Relaxed crystal structures

Sc3TiNb4N (P4/mmm), relaxed in r2SCAN:
{"group": "P4/mmm", "cell": {"a": 3.332, "c": 14.338}, "sites": [["N", "1a", 0, 0, 0], ["Sc", "1c", 0.5, 0.5, 0], ["Sc", "2g", 0, 0, 0.1534], ["Nb", "2h", 0.5, 0.5, 0.2848], ["Nb", "2g", 0, 0, 0.3846], ["Ti", "1d", 0.5, 0.5, 0.5]]}

Sc2Nb2N (P4/nmm), relaxed in r2SCAN:
{"group": "P4/nmm", "origin": 2, "cell": {"a": 3.256, "c": 15.493}, "sites": [["N", "2c", 0.25, 0.25, 0.0731], ["Sc", "2c", 0.25, 0.25, 0.9321], ["Sc", "2c", 0.25, 0.25, 0.2162], ["Nb", "2c", 0.25, 0.25, 0.6603], ["Nb", "2c", 0.25, 0.25, 0.4482]]}

Sc4TiNb4N2 (I4/mmm), relaxed in r2SCAN:
{"group": "I4/mmm", "cell": {"a": 3.297, "c": 33.42}, "sites": [["Ti", "2a", 0, 0, 0], ["Nb", "4e", 0, 0, 0.45], ["Nb", "4e", 0, 0, 0.0937], ["Sc", "4e", 0, 0, 0.3492], ["Sc", "4e", 0, 0, 0.2188], ["N", "4e", 0, 0, 0.2836]]}
